Relaxed structures: P63/mmc Ti2AlC(0001) on Pm-3m NbIr3(111)

3 cells of Ti2AlC(0001) on 1 of NbIr3(111), with [01-10] along [10-1]; the film is strained by +4.0% and +4.0% in the plane and −2.0% along its normal. The learned potential PET-MAD placed the film on the substrate, for up to three pairs of terminations. DFT then relaxed up to 6 Å on each side of the interface, with the rest of the substrate held and the rest of the film rigid, and the same atoms of each slab alone.

The interface (6 Al, 6 C, 18 Ir, 6 Nb and 12 Ti atoms), relaxed in r2SCAN+rVV10:
48
Lattice="5.4981 0 0 -2.7491 4.7615 0 0 0 38.4" pbc="T T F"
Ir 0.002 1.622 6.927
Nb 2.752 1.585 6.909
Ir -1.345 3.947 6.929
Ir 1.343 3.946 6.926
Ir 1.377 0.796 9.101
Ir 4.12 0.794 9.099
Nb -0.004 3.176 9.052
Ir 2.748 3.171 9.1
Nb 0 0 11.354
Ir 2.749 0 11.354
Ir -1.375 2.381 11.354
Ir 1.375 2.381 11.354
Nb 2.738 1.582 13.545
Ir -0.007 1.588 13.597
Ir -1.378 3.962 13.595
Ir 1.363 3.961 13.605
Ir 1.353 0.798 15.808
Ir 4.105 0.8 15.821
Ir 2.742 3.156 15.829
Nb 0.009 3.202 15.936
Nb 2.702 4.673 17.94
Ir 2.72 0.081 18.111
Ir -1.313 2.367 18.125
Ir 1.379 2.364 18.171
Ti 0.453 0.907 20.445
Ti 3.084 2.365 20.382
Ti 0.41 3.88 20.36
C 2.246 3.995 21.52
C 2.245 0.776 21.557
C -0.547 2.38 21.57
Ti 4.054 0.78 22.649
Ti -1.441 3.963 22.649
Ti 1.318 2.393 22.671
Al 0.396 0.793 24.893
Al 3.145 2.38 24.893
Al 0.396 3.967 24.893
Ti 4.062 0.792 27.102
Ti 1.313 2.379 27.102
Ti -1.436 3.966 27.102
C 2.229 0.792 28.224
C -0.52 2.379 28.224
C 2.229 3.966 28.224
Ti 0.397 0.792 29.353
Ti 3.145 2.379 29.353
Ti 0.396 3.966 29.353
Al 4.071 0.793 31.536
Al 1.322 2.38 31.536
Al -1.427 3.967 31.536

The strained slab of P63/mmc Ti2AlC(0001) alone (6 Al, 6 C and 12 Ti atoms), relaxed in r2SCAN+rVV10:
24
Lattice="5.4981 0 0 -2.7491 4.7615 0 0 0 25.6" pbc="T T F"
Ti 0.328 0.782 7.257
Ti 3.077 2.369 7.257
Ti 0.328 3.957 7.257
C 2.161 0.781 8.286
C -0.588 2.369 8.286
C 2.161 3.956 8.286
Ti 3.995 0.783 9.456
Ti 1.245 2.37 9.456
Ti -1.504 3.958 9.456
Al 0.326 0.778 11.673
Al 3.075 2.365 11.673
Al 0.326 3.952 11.673
Ti 3.991 0.777 13.882
Ti 1.242 2.364 13.882
Ti -1.507 3.951 13.882
C 2.159 0.777 15.004
C -0.59 2.364 15.004
C 2.159 3.951 15.004
Ti 0.326 0.777 16.133
Ti 3.075 2.364 16.133
Ti 0.326 3.951 16.133
Al 4 0.778 18.316
Al 1.251 2.365 18.316
Al -1.498 3.952 18.316

The interface (6 Al, 6 C, 18 Ir, 6 Nb and 12 Ti atoms), relaxed in r2SCAN+rVV10:
48
Lattice="5.4981 0 0 -2.7491 4.7615 0 0 0 38.4" pbc="T T F"
Ir 0.002 1.622 7.05
Nb 2.752 1.585 7.031
Ir 1.343 3.946 7.049
Ir -1.345 3.947 7.051
Ir 1.377 0.796 9.224
Ir 4.12 0.794 9.222
Nb -0.004 3.176 9.175
Ir 2.748 3.171 9.222
Nb 0 0 11.477
Ir 2.749 0 11.477
Ir -1.375 2.381 11.477
Ir 1.375 2.381 11.477
Ir 0.002 1.589 13.717
Nb 2.752 1.585 13.659
Ir -1.368 3.963 13.716
Ir 1.373 3.966 13.717
Ir 1.39 0.79 15.928
Ir 4.124 0.8 15.93
Ir 2.745 3.161 15.928
Nb 0.006 3.171 16.127
Nb -2.741 4.756 18.042
Ir 2.784 0.022 18.245
Ir 1.392 2.34 18.244
Ir 4.096 2.387 18.244
Al -0.136 1.611 20.322
Al 1.426 3.825 20.322
Al -1.274 4.073 20.322
Ti 2.754 1.58 22.485
Ti 0.003 3.17 22.619
Ti 2.751 4.758 22.603
C 3.662 0.012 23.683
C 0.937 1.579 23.682
C 3.656 3.155 23.683
Ti 1.842 0.005 24.794
Ti 4.571 1.582 24.795
Ti 1.843 3.158 24.794
Al 2.754 1.584 27.04
Al 0.004 3.171 27.04
Al -2.745 4.759 27.04
Ti -0.913 1.583 29.249
Ti 1.836 3.171 29.249
Ti -0.913 4.758 29.249
C 0.92 1.584 30.395
C -1.829 3.171 30.395
C 0.92 4.758 30.395
Ti 2.752 1.583 31.43
Ti 0.003 3.171 31.43
Ti -2.746 4.758 31.43

The strained slab of P63/mmc Ti2AlC(0001) alone (6 Al, 6 C and 12 Ti atoms), relaxed in r2SCAN+rVV10:
24
Lattice="5.4981 0 0 -2.7491 4.7615 0 0 0 25.6" pbc="T T F"
Al -0.905 1.577 7.268
Al 1.844 3.164 7.268
Al -0.905 4.751 7.268
Ti 2.758 1.574 9.438
Ti 0.009 3.161 9.438
Ti -2.74 4.749 9.438
C 0.926 1.575 10.577
C -1.823 3.162 10.577
C 0.926 4.749 10.577
Ti -0.906 1.576 11.678
Ti 1.843 3.163 11.678
Ti -0.906 4.751 11.678
Al 2.76 1.577 13.927
Al 0.011 3.164 13.927
Al -2.738 4.751 13.927
Ti -0.907 1.576 16.136
Ti 1.842 3.163 16.136
Ti -0.907 4.75 16.136
C 0.926 1.576 17.282
C -1.823 3.163 17.282
C 0.926 4.751 17.282
Ti 2.758 1.576 18.317
Ti 0.009 3.163 18.317
Ti -2.74 4.75 18.317
